Relaxed point defects in AlIn3O6 (Ia-3)

Each is one defect in a periodic cell, named by the atoms that it adds and removes. Nearby atoms may have rearranged, and its site needn't be the most stable one. Unless it was free, the lattice is the bulk crystal's, which may come from another functional.

One O vacancy (Al8In24O47), relaxed in r2SCAN:
79
Lattice="0 0 -9.8441 0 9.8441 0 9.8441 0 0" pbc="T T T"
In 7.385 0.357 -9.82
In 2.489 9.506 -9.802
In 4.916 2.468 -9.452
In 0.001 7.409 -9.481
O 1.095 3.358 -8.686
O 6.56 3.723 -8.662
O 8.672 1.651 -8.62
O 1.649 6.156 -8.647
O 6.103 6.564 -8.632
O 3.775 8.256 -8.608
O 8.218 8.655 -8.639
O 3.257 1.253 -8.504
O 6.123 1.187 -8.171
O 3.671 3.75 -8.178
O 8.63 6.124 -8.198
O 1.217 8.68 -8.179
Al 2.279 2.57 -7.534
In 9.521 0.012 -7.355
Al 7.397 2.465 -7.376
In 5.28 4.924 -7.377
Al 2.477 7.398 -7.369
Al 7.392 7.386 -7.371
In 0.329 4.985 -7.35
In 4.581 0.045 -7.243
O 1.313 1.238 -6.559
O 3.727 6.106 -6.565
O 6.158 8.634 -6.557
O 8.646 3.74 -6.55
O 6.094 3.256 -6.15
O 8.247 1.201 -6.082
O 1.655 3.735 -6.138
O 6.576 6.107 -6.095
O 1.193 6.57 -6.105
O 8.691 8.202 -6.111
O 3.26 8.612 -6.083
In 0.029 2.466 -5.257
In 4.943 7.373 -5.269
In 2.585 0.389 -4.859
In 7.358 4.535 -4.901
In 2.48 5.281 -4.912
In 7.401 9.473 -4.905
In 4.891 2.301 -4.652
In 0.024 7.396 -4.538
O 3.273 3.694 -3.751
O 6.603 1.174 -3.701
O 1.208 1.639 -3.7
O 8.669 3.272 -3.711
O 8.2 6.119 -3.738
O 3.757 6.56 -3.711
O 6.121 8.188 -3.7
O 1.684 8.662 -3.723
O 6.093 3.672 -3.317
O 1.218 6.115 -3.262
O 8.664 8.654 -3.256
O 3.712 1.202 -3.101
Al 7.366 2.448 -2.465
In 4.578 4.893 -2.48
In 9.483 4.927 -2.467
Al 7.393 7.376 -2.454
In 0.386 0.003 -2.441
Al 2.478 2.473 -2.421
Al 2.482 7.396 -2.449
In 5.306 9.836 -2.427
O 8.638 1.17 -1.64
O 1.202 3.746 -1.648
O 6.128 6.091 -1.647
O 3.733 8.661 -1.616
O 6.107 1.645 -1.164
O 3.737 3.306 -1.162
O 8.178 3.722 -1.196
O 3.293 6.138 -1.19
O 8.672 6.564 -1.194
O 1.203 8.215 -1.181
O 6.588 8.626 -1.161
O 1.64 1.221 -1.112
In 9.802 2.472 -0.388
In 4.929 7.387 -0.343
In 2.444 4.615 -0.022
In 7.376 5.287 -0.003
